Relaxed structures from a DFT study of an O vacancy holding one H in amorphous In-Ga-Zn oxide (In:Ga:Zn = 1:1:4)

They can include metastable forms and reference structures, such as a clean host or a free molecule. Learned potentials proposed many of the starting structures, and made any amorphous part.

A periodic cell (Ga12HIn12O83Zn48, charge -1), relaxed in HSE06:
156
Lattice="12.5053 0 0 0 12.5053 0 0 0 12.5053" pbc="T T T"
O 1.117 1.929 0.242
In 7.782 5.548 0.537
Zn 11.098 7.558 0.527
O 10.475 12.28 0.507
Ga 3.705 5.182 0.621
O 9.897 5.809 0.634
Zn 3.45 8.49 0.583
O 5.3 11.014 0.551
O 5.395 8.074 0.772
Zn 6.641 9.652 0.925
Zn 0.768 9.35 0.988
O 0.584 11.262 1.028
In 10.873 1.865 1.096
O 6.18 2.954 1.085
O 1.802 5.235 1.075
Ga 7.423 1.623 1.236
Zn 1.171 3.454 1.472
Zn 1.35 0.438 1.577
O 8.997 2.401 1.793
O 11.263 9.384 1.806
O 3.163 0.816 2.026
O 2.213 8.356 2.079
In 4.842 12.191 2.114
O 11.759 3.562 2.156
Zn 1.188 6.63 2.305
In 11.241 11.409 2.291
O 4.299 5.217 2.409
Zn 10.727 5.2 2.36
O 7.097 5.924 2.42
O 11.773 6.827 2.391
Zn 5.464 7.005 2.435
O 6.697 0.525 2.533
O 12.132 0.839 2.598
Zn 5.964 4.145 2.552
O 7.27 9.294 2.671
O 1.819 3.174 3.412
Ga 11.378 8.385 3.362
Zn 8.859 3.159 3.597
O 9.668 11.206 3.69
Zn 2.946 1.6 3.833
O 4.715 11.053 3.781
Zn 2.974 4.737 3.918
O 9.568 4.965 3.923
Zn 8.221 6.385 3.948
Zn 2.862 8.188 3.916
Ga 8.569 9.718 3.906
In 12.249 2.633 3.976
O 6.968 3.325 3.98
O 4.809 7.885 4.035
O 9.46 8.045 3.984
Zn 5.859 9.574 4.04
Zn 6.327 1.462 4.183
O 1.789 6.343 4.248
O 10.127 1.928 4.427
Zn 9.168 0.254 4.667
O 4.601 2.105 4.691
Zn 0.369 9.388 5.002
H 11.441 6.533 5.125
O 2.484 0.202 5.158
O 7.35 10.119 5.242
Zn 3.503 11.082 5.231
O 2.382 9.482 5.268
Zn 5.864 4.034 5.422
O 6.859 5.905 5.425
O 12.177 4.368 5.48
O 4.148 5.064 5.511
O 12.35 11.189 5.534
O 7.492 0.701 5.595
Ga 0.541 6.165 5.67
Zn 5.034 6.849 5.674
O 0.019 1.704 5.807
Zn 10.23 4.698 5.751
Zn 10.498 7.704 5.781
Ga 0.901 0.086 6.037
Zn 10.672 1.806 6.365
O 0.528 7.923 6.429
Zn 4.185 1.872 6.524
O 9.845 9.291 6.54
In 6.665 11.556 6.602
Zn 10.847 10.934 6.68
O 4.793 10.638 6.837
O 9.425 3.267 6.877
O 9.497 6.259 6.88
O 9.875 0.175 7.032
O 2.476 2.883 6.983
O 5.997 2.947 7.044
Zn 0.545 3.353 7.016
Zn 3.107 4.684 7.098
Ga 7.629 6.152 7.068
In 2.29 8.651 7.236
O 1.265 5.485 7.342
O 4.207 7.709 7.281
In 7.816 1.909 7.426
O 7.089 7.866 7.364
Ga 8.503 8.998 7.683
O 1.115 0.167 7.84
O 4.01 0.816 8.134
O 7.32 10.277 8.151
In 5.552 9.062 8.322
Zn 3.779 11.453 8.341
O 6.749 0.369 8.374
Zn 2.229 1.573 8.432
O 7.121 5.189 8.504
O 11.979 2.953 8.604
O 2.338 10.222 8.605
O 11.279 10.736 8.573
Zn 10.151 3.529 8.728
Zn 5.668 3.931 8.69
Zn 10.175 6.624 8.698
O 3.946 4.839 8.901
Ga 0.833 6.308 8.97
In 10.27 0.134 9.132
Zn 3.925 6.738 9.106
O 11.865 7.353 9.071
Zn 0.59 11.371 9.074
O 9.055 1.954 9.246
O 2.159 7.592 9.218
O 9.171 8.329 9.299
Zn 5.22 1.025 9.638
Zn 7.196 11.432 9.729
O 9.895 5.114 9.8
O 5.233 10.805 9.802
In 11.244 9.149 9.936
O 5.255 7.779 9.984
O 2.073 2.339 10.153
O 6.058 2.699 10.158
Zn 7.952 5.448 10.155
O 9.031 11.483 10.211
O 11.977 0.391 10.346
Zn 2.775 4.14 10.298
O 1.099 5.161 10.388
Zn 2.014 9.222 10.366
In 0.069 2.387 10.564
O 0.347 10.233 10.711
Zn 7.961 2.236 10.819
Ga 8.539 8.566 11.114
O 4.093 0.414 11.193
O 7.552 7.011 11.435
Ga 4.406 11.119 11.463
O 8.137 4.092 11.588
Zn 10.165 4.545 11.665
Ga 5.479 7.112 11.661
O 10.256 8.608 11.668
O 11.046 2.896 11.809
Zn 5.597 3.457 11.85
O 3.117 9.844 11.772
Zn 2.908 1.724 11.934
Zn 1.434 6.332 11.884
O 7.709 9.983 11.881
Zn 12.126 11.695 11.867
O 3.612 3.651 12.049
O 3.456 6.712 12.026
O 7.715 0.839 12.123
Zn 8.808 11.704 12.099
O 5.678 5.404 12.378
O 0.436 7.831 12.355

A periodic cell (Ga12HIn12O83Zn48, charge +1), relaxed in r2SCAN:
156
Lattice="12.5053 0 0 0 12.5053 0 0 0 12.5053" pbc="T T T"
O 1.257 1.859 0.22
O 0.533 7.718 0.224
Zn 11.161 7.292 0.461
O 5.379 11.033 0.544
Ga 3.716 5.175 0.622
O 10.014 5.653 0.64
Zn 3.517 8.474 0.6
In 7.884 5.42 0.662
O 10.543 12.184 0.692
O 5.454 8.055 0.84
Zn 6.705 9.648 0.832
O 1.807 5.229 0.982
O 6.021 2.746 1.136
Ga 7.472 1.638 1.24
In 10.793 1.787 1.185
O 0.549 11.164 1.172
Zn 0.899 9.306 1.314
Zn 1.271 3.435 1.368
Zn 1.437 0.357 1.549
O 8.942 2.652 1.723
O 3.268 0.684 2
O 11.818 3.508 1.977
Zn 1.182 6.645 2.186
O 2.387 8.323 2.191
In 5.01 12.143 2.182
Zn 10.778 5.073 2.411
O 4.315 5.232 2.416
Zn 5.921 4.088 2.528
O 7.128 5.852 2.509
O 11.729 6.773 2.482
Zn 5.515 6.99 2.515
O 12.296 0.9 2.65
O 6.94 0.524 2.687
O 7.098 9.403 2.664
In 11.409 11.477 2.673
O 12.061 9.469 3.127
O 1.978 3.15 3.288
O 9.516 11.148 3.5
Zn 8.829 3.214 3.649
Zn 2.958 1.504 3.76
In 12.438 2.751 3.85
Ga 11.143 7.947 3.752
O 9.315 7.961 3.801
Ga 8.523 9.642 3.771
Zn 3.063 4.705 3.924
Zn 8.589 0.241 3.997
O 6.921 3.336 4.005
Zn 2.902 7.984 4.038
O 4.878 11.249 4.035
O 9.891 1.674 4.147
O 9.696 4.935 4.074
Zn 8.241 6.269 4.068
Zn 5.759 9.563 4.085
O 1.817 6.285 4.174
O 4.853 7.854 4.158
Zn 6.188 1.536 4.266
H 12.385 4.576 4.44
O 4.473 2.137 4.752
Zn 0.528 9.771 4.818
O 2.287 0.106 5.002
O 12.108 11.416 5.217
O 7.382 9.985 5.281
Zn 3.435 11.106 5.313
O 12.121 7.703 5.362
O 2.295 9.348 5.397
Zn 5.894 4.11 5.478
O 4.181 5.125 5.544
O 6.918 5.861 5.518
O 7.397 0.671 5.596
Ga 0.566 6.035 5.575
O 12.354 1.891 5.745
Ga 0.724 0.225 5.919
Zn 5.156 6.898 5.861
Zn 10.387 1.672 5.993
Zn 10.268 4.871 5.972
O 9.894 9.375 6.214
Zn 4.128 2.047 6.608
Zn 10.687 11.122 6.597
In 6.445 11.618 6.56
O 9.422 3.237 6.81
O 12.079 4.946 6.757
Ga 8.225 9.141 6.789
O 4.668 10.623 6.82
O 9.489 6.354 7.006
Zn 11.354 8.411 7.048
O 5.958 2.968 7.085
O 2.315 3.064 7.088
Zn 3.064 4.855 7.102
O 1.698 6.471 7.11
O 9.923 0.256 7.235
Zn 0.339 3.196 7.23
Ga 7.686 6.15 7.177
O 7.028 7.868 7.277
In 7.8 1.925 7.428
In 2.492 8.592 7.382
O 4.367 7.737 7.49
O 0.901 0.239 7.731
O 7.415 10.313 7.985
O 3.973 0.818 8.095
O 11.682 10.199 8.05
O 6.792 0.337 8.433
Zn 2.165 1.507 8.407
Zn 3.788 11.43 8.413
O 7.122 5.2 8.606
In 5.745 9.044 8.573
O 2.274 10.265 8.622
Zn 10.114 3.622 8.668
O 11.849 7.505 8.724
O 11.789 2.597 8.808
Zn 5.642 3.966 8.751
Ga 0.835 6.447 8.847
Zn 10.071 6.71 8.847
O 3.928 4.91 8.899
Zn 0.577 11.295 8.965
In 10.621 0.68 9.169
O 8.97 2.054 9.268
Zn 3.94 6.778 9.348
Zn 7.957 11.572 9.322
O 2.168 7.674 9.428
O 9.16 8.373 9.443
Zn 5.261 0.963 9.613
O 5.105 10.692 9.756
O 9.963 5.113 9.87
In 10.945 9.456 9.919
O 2.136 2.339 10.108
O 5.436 7.671 10.115
O 9.649 11.481 10.147
O 6.03 2.675 10.174
Zn 2.759 4.155 10.246
O 1.071 5.245 10.228
Zn 7.987 5.419 10.244
O 12.254 0.254 10.408
Zn 1.939 9.329 10.465
O 0.209 10.179 10.71
In 0.208 2.283 10.786
Zn 7.912 2.214 10.855
O 4.153 0.373 11.138
Ga 8.628 8.475 11.249
Ga 4.439 11.084 11.462
O 8.142 4.032 11.634
O 7.65 6.936 11.619
Zn 10.191 4.348 11.677
O 10.964 2.639 11.779
Zn 1.507 6.391 11.769
Ga 5.612 7.028 11.79
O 7.847 10.024 11.845
Zn 3.047 1.704 11.896
Zn 5.584 3.403 11.882
O 10.351 8.626 11.876
O 3.087 9.881 11.87
O 3.598 3.663 12.009
O 3.516 6.707 12.009
Zn 12.122 11.58 11.978
Zn 8.964 11.662 12.082
O 7.876 0.797 12.166
O 5.723 5.312 12.496

A periodic cell (Ga12HIn12O83Zn48, charge +1), relaxed in HSE06:
156
Lattice="12.5053 0 0 0 12.5053 0 0 0 12.5053" pbc="T T T"
O 5.73 5.314 0.023
O 1.247 1.839 0.189
O 0.517 7.694 0.27
Zn 11.147 7.274 0.488
O 5.415 11.074 0.521
Ga 3.711 5.162 0.639
Zn 3.509 8.48 0.608
In 7.904 5.435 0.676
O 10.022 5.638 0.661
O 10.534 12.171 0.656
Zn 6.693 9.656 0.848
O 5.441 8.063 0.858
O 1.812 5.21 1.004
In 10.768 1.768 1.106
O 6.017 2.729 1.133
Ga 7.455 1.614 1.238
O 0.535 11.152 1.156
Zn 0.876 9.295 1.348
Zn 1.247 3.411 1.369
Zn 1.42 0.346 1.531
O 8.94 2.586 1.73
O 11.801 3.46 1.846
O 3.247 0.701 1.984
In 4.974 12.159 2.148
Zn 1.168 6.635 2.189
O 2.376 8.31 2.201
Zn 10.817 5.018 2.444
O 4.299 5.21 2.43
Zn 5.919 4.079 2.511
O 7.112 5.85 2.498
O 11.726 6.75 2.536
Zn 5.493 6.969 2.517
O 12.246 0.863 2.612
In 11.374 11.454 2.605
O 6.902 0.514 2.683
O 7.119 9.36 2.664
O 12.049 9.478 3.121
O 1.911 3.136 3.308
O 9.505 11.146 3.466
Zn 8.82 3.198 3.643
Zn 2.926 1.508 3.758
In 12.346 2.659 3.795
O 9.323 7.978 3.836
Ga 11.144 7.958 3.763
Ga 8.523 9.646 3.77
Zn 3.035 4.674 3.934
O 4.799 11.167 3.916
Zn 8.573 0.235 3.988
O 6.904 3.338 4.004
O 9.619 4.948 4.034
Zn 2.903 7.985 4.038
Zn 8.215 6.29 4.053
Zn 5.763 9.549 4.056
O 9.864 1.659 4.176
O 1.784 6.261 4.201
O 4.848 7.836 4.166
Zn 6.183 1.542 4.265
H 11.935 4.306 4.324
O 4.456 2.098 4.752
Zn 0.517 9.775 4.836
O 2.248 0.081 4.953
O 7.37 9.997 5.272
Zn 3.424 11.114 5.252
O 12.11 11.394 5.277
O 12.138 7.791 5.382
O 2.294 9.327 5.407
Zn 5.916 4.132 5.484
O 6.925 5.886 5.548
O 7.376 0.657 5.599
O 4.178 5.121 5.55
O 12.358 1.844 5.739
Ga 0.641 6.198 5.658
Ga 0.732 0.207 5.932
Zn 10.298 4.851 5.897
Zn 5.162 6.892 5.867
Zn 10.403 1.669 6.008
O 9.882 9.395 6.233
Zn 4.145 2.068 6.611
O 12.161 4.942 6.554
Zn 10.685 11.137 6.625
In 6.433 11.628 6.583
O 9.433 3.239 6.805
Ga 8.211 9.165 6.767
O 4.641 10.69 6.766
O 9.541 6.301 7.021
O 5.985 2.983 7.084
O 2.332 3.077 7.095
Zn 3.083 4.857 7.123
Zn 11.338 8.45 7.083
Zn 0.348 3.192 7.158
Ga 7.738 6.148 7.187
O 1.747 6.543 7.169
O 9.904 0.264 7.262
O 7.097 7.865 7.331
In 7.815 1.926 7.409
In 2.581 8.661 7.398
O 4.429 7.778 7.51
O 0.953 0.235 7.733
O 7.404 10.32 7.98
O 3.995 0.843 8.104
O 11.653 10.211 8.092
O 6.802 0.351 8.421
Zn 2.187 1.527 8.405
Zn 3.823 11.447 8.404
O 7.15 5.221 8.62
In 5.822 9.009 8.643
O 2.29 10.302 8.625
Zn 10.116 3.624 8.664
O 11.875 7.51 8.727
O 11.803 2.612 8.773
Zn 5.677 3.985 8.751
O 3.95 4.923 8.908
Ga 0.902 6.543 8.909
Zn 10.111 6.699 8.861
Zn 0.571 11.302 8.954
In 10.607 0.707 9.177
O 8.962 2.061 9.257
Zn 7.982 11.596 9.286
Zn 3.97 6.79 9.351
O 2.236 7.74 9.449
O 9.195 8.354 9.493
Zn 5.273 0.999 9.613
O 5.111 10.661 9.747
O 9.971 5.107 9.885
In 10.939 9.471 9.951
O 2.123 2.367 10.105
O 9.649 11.493 10.146
O 6.043 2.698 10.183
O 1.112 5.303 10.24
O 5.467 7.644 10.15
Zn 2.767 4.171 10.252
Zn 8.005 5.425 10.266
O 12.242 0.253 10.378
Zn 1.97 9.395 10.471
O 0.21 10.175 10.71
In 0.204 2.266 10.759
Zn 7.924 2.232 10.858
O 4.153 0.372 11.116
Ga 8.651 8.465 11.289
Ga 4.465 11.094 11.452
O 10.932 2.599 11.695
O 8.146 4.042 11.663
Zn 10.199 4.338 11.694
O 7.662 6.937 11.655
Zn 1.518 6.386 11.821
Ga 5.614 7.022 11.831
Zn 3.04 1.708 11.877
Zn 5.591 3.418 11.893
O 10.365 8.641 11.916
O 3.116 9.905 11.888
O 7.853 10.001 11.865
O 3.605 3.667 12.011
O 3.524 6.702 12.043
Zn 12.12 11.578 11.958
Zn 8.937 11.656 12.067
O 7.869 0.8 12.157

A periodic cell (Ga12HIn12O83Zn48, charge +1), relaxed in r2SCAN:
156
Lattice="12.5053 0 0 0 12.5053 0 0 0 12.5053" pbc="T T T"
O 1.236 1.916 0.281
O 0.528 7.736 0.27
Zn 11.148 7.325 0.478
Ga 3.704 5.17 0.641
In 7.857 5.446 0.644
O 9.991 5.691 0.634
Zn 3.554 8.508 0.598
O 5.28 10.989 0.57
O 10.54 12.2 0.716
O 5.476 8.055 0.836
Zn 6.687 9.674 0.832
O 1.812 5.232 1.039
O 6.041 2.748 1.138
Ga 7.473 1.618 1.246
In 10.833 1.811 1.247
O 0.561 11.213 1.177
Zn 0.948 9.373 1.261
Zn 1.232 3.464 1.471
Zn 1.429 0.405 1.589
O 8.952 2.608 1.744
O 3.257 0.741 2.047
Zn 1.176 6.723 2.14
O 11.807 3.552 2.171
O 2.411 8.407 2.173
In 4.98 12.154 2.19
Zn 10.722 5.121 2.392
O 4.326 5.22 2.427
Zn 5.931 4.083 2.529
O 7.111 5.862 2.497
O 11.717 6.791 2.513
Zn 5.498 6.989 2.509
O 6.927 0.517 2.699
O 12.282 0.914 2.697
O 7.091 9.473 2.667
In 11.399 11.49 2.67
O 12.05 9.5 3.128
O 1.891 3.189 3.42
O 9.52 11.183 3.546
Zn 8.802 3.208 3.642
Ga 11.115 7.994 3.747
Zn 2.917 1.529 3.819
O 9.289 7.997 3.804
Ga 8.506 9.686 3.789
Zn 3.075 4.72 3.925
Zn 8.599 0.282 4.028
In 12.373 2.75 4.003
O 6.904 3.324 4.016
O 9.619 4.952 4.003
Zn 2.935 8.052 4.001
O 4.848 11.251 4.038
O 1.853 6.333 4.055
Zn 8.203 6.309 4.053
Zn 5.757 9.582 4.096
O 9.917 1.719 4.203
O 4.873 7.858 4.159
Zn 6.165 1.524 4.275
O 4.461 2.147 4.774
Zn 0.53 9.79 4.815
O 2.282 0.099 5.04
O 7.376 9.995 5.309
Zn 3.429 11.091 5.338
O 12.108 11.41 5.266
Ga 0.641 6.159 5.432
O 12.11 7.748 5.356
O 2.287 9.335 5.403
Zn 5.875 4.1 5.486
O 12.197 4.564 5.476
O 6.918 5.856 5.52
O 7.393 0.685 5.614
O 4.169 5.129 5.55
O 12.344 1.845 5.854
Zn 10.242 4.826 5.868
Zn 5.154 6.892 5.867
Ga 0.735 0.195 5.987
Zn 10.375 1.634 6.061
O 9.887 9.348 6.251
Zn 4.116 2.024 6.631
Zn 10.677 11.103 6.619
In 6.445 11.634 6.598
O 9.447 3.242 6.827
Ga 8.212 9.143 6.819
O 4.68 10.616 6.83
O 9.549 6.246 7.01
O 1.64 6.434 7.003
O 2.303 3.039 7.09
O 5.948 2.96 7.094
Zn 3.033 4.834 7.094
Zn 11.373 8.419 7.085
Zn 0.329 3.3 7.229
Ga 7.719 6.121 7.168
O 9.886 0.218 7.276
O 7.052 7.838 7.305
In 2.408 8.489 7.379
In 7.791 1.938 7.457
O 4.338 7.723 7.479
O 0.954 0.182 7.79
O 7.388 10.301 8.016
O 3.961 0.79 8.113
H 0.009 4.87 8.079
O 11.68 10.198 8.076
Zn 2.156 1.52 8.436
Zn 3.735 11.396 8.402
O 6.793 0.338 8.459
O 7.129 5.167 8.589
In 5.697 9.041 8.558
O 2.269 10.165 8.623
Zn 10.114 3.618 8.692
O 11.845 7.489 8.743
O 11.768 2.554 8.808
Zn 5.619 3.962 8.757
O 3.894 4.882 8.898
Ga 0.704 6.203 8.855
Zn 10.06 6.722 8.862
Zn 0.597 11.254 9.005
In 10.627 0.666 9.193
O 8.969 2.055 9.288
Zn 3.893 6.755 9.335
Zn 7.956 11.563 9.343
O 2.068 7.521 9.385
O 9.154 8.381 9.444
Zn 5.235 0.94 9.638
O 5.064 10.694 9.759
O 9.95 5.119 9.877
In 10.949 9.445 9.939
O 2.136 2.332 10.142
O 5.38 7.663 10.101
O 6.013 2.665 10.178
Zn 7.971 5.41 10.236
O 9.652 11.475 10.168
Zn 2.751 4.156 10.295
O 1.056 5.18 10.414
Zn 1.904 9.207 10.43
O 12.252 0.288 10.457
O 0.217 10.172 10.728
In 0.205 2.335 10.806
Zn 7.89 2.211 10.863
O 4.127 0.374 11.177
Ga 8.604 8.489 11.244
Ga 4.378 11.073 11.458
O 8.139 4.034 11.64
O 7.627 6.944 11.589
Zn 10.18 4.374 11.679
Zn 1.502 6.401 11.814
Ga 5.582 7.026 11.777
O 3.032 9.845 11.83
O 7.83 10.04 11.845
Zn 3.021 1.712 11.938
O 11.013 2.71 11.875
Zn 5.579 3.396 11.889
O 10.327 8.639 11.887
O 3.606 3.655 12.043
O 3.513 6.716 12.047
Zn 12.133 11.605 11.989
Zn 8.974 11.67 12.096
O 7.852 0.782 12.164
O 5.717 5.313 12.486

A periodic cell (Ga12HIn12O83Zn48, charge +1), relaxed in HSE06:
156
Lattice="12.5053 0 0 0 12.5053 0 0 0 12.5053" pbc="T T T"
O 1.237 1.904 0.28
O 0.522 7.729 0.283
Zn 11.143 7.326 0.488
O 5.296 11.011 0.541
Ga 3.699 5.167 0.638
In 7.863 5.471 0.641
Zn 3.541 8.51 0.588
O 9.987 5.693 0.65
O 10.54 12.209 0.715
O 5.463 8.06 0.832
Zn 6.677 9.679 0.833
O 1.812 5.222 1.039
O 6.048 2.743 1.134
Ga 7.469 1.607 1.249
O 0.547 11.206 1.173
In 10.832 1.811 1.263
Zn 0.927 9.364 1.293
Zn 1.224 3.454 1.47
Zn 1.417 0.398 1.59
O 8.954 2.571 1.756
O 3.249 0.738 2.042
Zn 1.177 6.717 2.142
O 11.806 3.544 2.199
O 2.406 8.404 2.169
In 4.959 12.154 2.159
Zn 10.729 5.124 2.408
O 4.326 5.214 2.415
Zn 5.939 4.083 2.513
O 7.117 5.859 2.488
O 11.717 6.798 2.527
Zn 5.498 6.981 2.499
In 11.382 11.489 2.641
O 6.895 0.51 2.693
O 12.263 0.908 2.7
O 7.109 9.438 2.659
O 12.04 9.515 3.134
O 1.896 3.185 3.42
O 9.515 11.172 3.52
Zn 8.798 3.195 3.646
Zn 2.927 1.523 3.818
O 9.298 7.997 3.818
Ga 11.12 8.002 3.754
Ga 8.51 9.677 3.779
Zn 3.078 4.731 3.919
O 4.77 11.174 3.933
Zn 8.585 0.26 4.027
In 12.401 2.755 4.009
O 6.894 3.329 4.014
O 9.614 4.94 4.008
Zn 8.206 6.299 4.05
Zn 2.938 8.061 3.995
O 1.853 6.335 4.06
Zn 5.765 9.574 4.073
O 9.883 1.697 4.217
O 4.873 7.846 4.153
Zn 6.177 1.528 4.278
O 4.466 2.105 4.791
Zn 0.522 9.804 4.825
O 2.256 0.101 5.029
O 7.372 10.005 5.294
Zn 3.419 11.101 5.295
O 12.108 11.413 5.298
Ga 0.643 6.169 5.436
O 12.11 7.754 5.358
O 2.278 9.328 5.403
Zn 5.895 4.104 5.5
O 12.203 4.576 5.471
O 6.93 5.861 5.538
O 7.383 0.669 5.626
O 4.177 5.117 5.553
O 12.34 1.856 5.844
Zn 10.245 4.82 5.871
Zn 5.157 6.884 5.856
Ga 0.729 0.206 5.993
Zn 10.374 1.636 6.06
O 9.874 9.355 6.255
Zn 4.122 2.033 6.645
Zn 10.676 11.103 6.632
In 6.45 11.638 6.621
O 9.438 3.234 6.837
Ga 8.197 9.155 6.795
O 4.675 10.668 6.781
O 9.558 6.237 7.026
O 1.65 6.446 7
O 2.302 3.042 7.105
O 5.969 2.961 7.104
Zn 3.035 4.835 7.096
Zn 11.351 8.414 7.086
Zn 0.329 3.3 7.241
Ga 7.733 6.128 7.18
O 9.889 0.224 7.284
O 7.073 7.841 7.316
In 2.438 8.501 7.368
In 7.796 1.928 7.461
O 4.36 7.748 7.475
O 0.945 0.197 7.792
O 7.378 10.293 8.01
O 3.962 0.797 8.125
H 12.504 4.895 8.07
O 11.66 10.188 8.087
Zn 2.162 1.518 8.445
Zn 3.759 11.39 8.383
O 6.801 0.336 8.461
O 7.133 5.192 8.603
In 5.727 9.011 8.583
O 2.271 10.179 8.59
Zn 10.11 3.609 8.702
O 11.851 7.494 8.742
O 11.762 2.551 8.824
Zn 5.636 3.975 8.76
Ga 0.723 6.232 8.844
O 3.9 4.884 8.897
Zn 10.083 6.709 8.877
Zn 0.589 11.243 8.974
In 10.613 0.666 9.191
O 8.964 2.047 9.292
Zn 3.894 6.758 9.325
Zn 7.952 11.549 9.344
O 2.087 7.551 9.356
O 9.174 8.368 9.473
Zn 5.237 0.961 9.637
O 5.07 10.666 9.743
O 9.943 5.11 9.89
In 10.952 9.44 9.942
O 2.109 2.34 10.149
O 5.388 7.643 10.106
O 6.018 2.677 10.185
O 9.648 11.477 10.166
Zn 2.74 4.158 10.288
Zn 7.974 5.415 10.252
O 1.077 5.221 10.393
Zn 1.916 9.237 10.404
O 12.221 0.285 10.454
O 0.214 10.172 10.709
In 0.19 2.301 10.813
Zn 7.889 2.219 10.87
O 4.118 0.366 11.16
Ga 8.622 8.493 11.264
Ga 4.387 11.072 11.438
O 7.633 6.957 11.604
O 8.139 4.042 11.662
Zn 10.175 4.372 11.694
Zn 1.503 6.401 11.827
Ga 5.577 7.028 11.787
O 3.05 9.847 11.81
Zn 3.017 1.717 11.924
O 11.046 2.731 11.915
Zn 5.583 3.412 11.897
O 10.339 8.653 11.9
O 7.842 10.035 11.858
O 3.611 3.66 12.035
Zn 12.127 11.592 11.98
O 3.514 6.71 12.052
Zn 8.973 11.676 12.094
O 7.849 0.785 12.166
O 5.725 5.323 12.493

A periodic cell (Ga12HIn12O83Zn48, charge +1), relaxed in r2SCAN:
156
Lattice="12.5053 0 0 0 12.5053 0 0 0 12.5053" pbc="T T T"
O 1.219 1.781 0.21
O 0.463 7.75 0.163
Zn 11.09 7.338 0.512
Ga 3.655 5.117 0.579
In 7.814 5.394 0.613
O 9.93 5.671 0.573
Zn 3.484 8.465 0.551
O 5.341 11.043 0.618
O 10.5 12.138 0.74
O 5.422 8.026 0.8
O 1.748 5.16 0.944
Zn 6.643 9.614 0.867
O 5.971 2.696 1.106
Ga 7.456 1.629 1.188
In 10.809 1.744 1.192
O 0.517 11.103 1.239
Zn 1.185 3.369 1.359
Zn 0.84 9.237 1.371
Zn 1.432 0.32 1.555
O 8.94 2.62 1.645
O 3.237 0.603 2.117
O 11.78 3.487 2.086
Zn 1.156 6.596 2.14
O 2.377 8.254 2.123
In 5.048 12.193 2.243
Zn 10.694 5.062 2.298
O 4.256 5.173 2.379
O 11.7 6.733 2.382
Zn 5.457 6.92 2.442
Zn 5.865 4.034 2.506
O 7.073 5.813 2.466
O 6.999 0.528 2.664
O 12.284 0.844 2.651
O 7.191 9.395 2.66
In 11.471 11.39 2.788
O 1.845 3.177 3.337
O 12.121 9.317 3.287
Zn 8.782 3.168 3.556
O 9.593 11.106 3.649
Zn 2.898 1.58 3.775
O 9.394 7.889 3.849
Ga 8.617 9.561 3.784
In 12.327 2.663 3.911
Zn 3.012 4.703 3.908
O 9.605 4.899 3.927
Ga 11.262 7.689 3.942
Zn 8.598 0.217 3.975
O 6.899 3.307 3.966
Zn 8.204 6.276 3.996
Zn 2.949 7.986 3.955
O 9.9 1.675 4.103
O 1.786 6.294 4.11
O 4.907 7.832 4.085
Zn 5.844 9.524 4.074
O 5.141 11.316 4.133
Zn 6.2 1.505 4.284
O 4.483 2.18 4.681
Zn 0.713 9.738 4.846
O 2.367 0.204 5.101
O 2.62 9.526 5.143
Zn 3.581 11.259 5.23
O 12.198 11.361 5.223
Ga 0.288 6.094 5.271
O 7.482 9.885 5.316
Zn 5.86 4.076 5.443
O 12.109 4.345 5.436
O 4.136 5.115 5.519
O 6.912 5.83 5.485
O 7.382 0.616 5.576
O 12.3 1.725 5.741
Zn 10.166 4.737 5.805
Zn 5.147 6.844 5.779
Ga 0.776 0.17 5.974
Zn 10.346 1.648 5.98
O 10.038 9.283 6.31
Zn 10.65 11.146 6.422
Zn 4.113 2.027 6.536
H 0.861 7.743 6.623
O 0.708 8.713 6.649
In 6.51 11.534 6.573
O 9.361 3.179 6.777
Ga 8.334 9.093 6.84
O 4.644 10.626 6.928
O 5.964 2.923 7.037
O 2.305 2.992 6.95
Zn 0.347 3.206 7.016
Zn 2.883 4.841 6.992
O 1.197 6.045 7.041
O 9.567 6.125 7.026
O 9.767 0.2 7.108
Ga 7.738 6.039 7.13
O 7.183 7.781 7.324
In 2.769 9.1 7.285
In 7.781 1.828 7.431
O 4.382 7.769 7.365
Zn 11.461 8.806 7.476
O 0.904 0.235 7.777
O 7.448 10.251 8.002
O 3.983 0.898 8.097
O 11.378 10.632 8.342
Zn 2.159 1.55 8.353
O 6.756 0.273 8.458
In 5.839 8.923 8.548
Zn 10.096 3.547 8.629
O 7.047 5.182 8.563
Zn 3.978 11.547 8.586
O 11.905 2.892 8.659
Zn 5.562 3.962 8.656
O 3.829 4.88 8.778
Ga 0.83 6.564 8.837
O 2.384 10.492 8.794
Zn 10.063 6.7 8.851
O 11.797 7.582 8.942
In 10.368 0.247 9.104
Zn 3.869 6.763 9.133
O 2.196 7.805 9.147
Zn 0.582 11.389 9.101
O 9.033 1.944 9.249
O 9.159 8.336 9.518
Zn 5.274 1.063 9.589
Zn 7.442 11.293 9.699
O 9.889 5.065 9.824
O 5.401 10.684 9.859
O 5.318 7.611 10.049
O 2.044 2.346 10.074
O 6.051 2.728 10.127
Zn 2.692 4.171 10.199
O 1.105 5.361 10.203
Zn 7.928 5.352 10.194
In 10.834 9.533 10.15
O 9.354 11.339 10.256
O 12.028 0.262 10.398
Zn 1.934 9.32 10.425
In 0.065 2.283 10.603
Zn 7.929 2.177 10.804
O 0.205 10.2 10.782
O 4.122 0.344 11.059
Ga 8.521 8.437 11.284
Ga 4.491 11.086 11.491
O 8.098 3.986 11.608
Zn 10.144 4.354 11.633
O 7.549 6.89 11.564
Ga 5.508 6.985 11.737
Zn 2.948 1.675 11.784
Zn 1.442 6.389 11.793
O 3.153 9.852 11.785
O 7.681 9.995 11.804
O 11.028 2.719 11.85
Zn 5.551 3.374 11.851
O 3.561 3.624 11.937
O 3.463 6.681 12.005
O 10.19 8.707 12.043
Zn 12.082 11.602 12.049
O 7.793 0.755 12.118
Zn 8.9 11.627 12.173
O 5.656 5.278 12.47
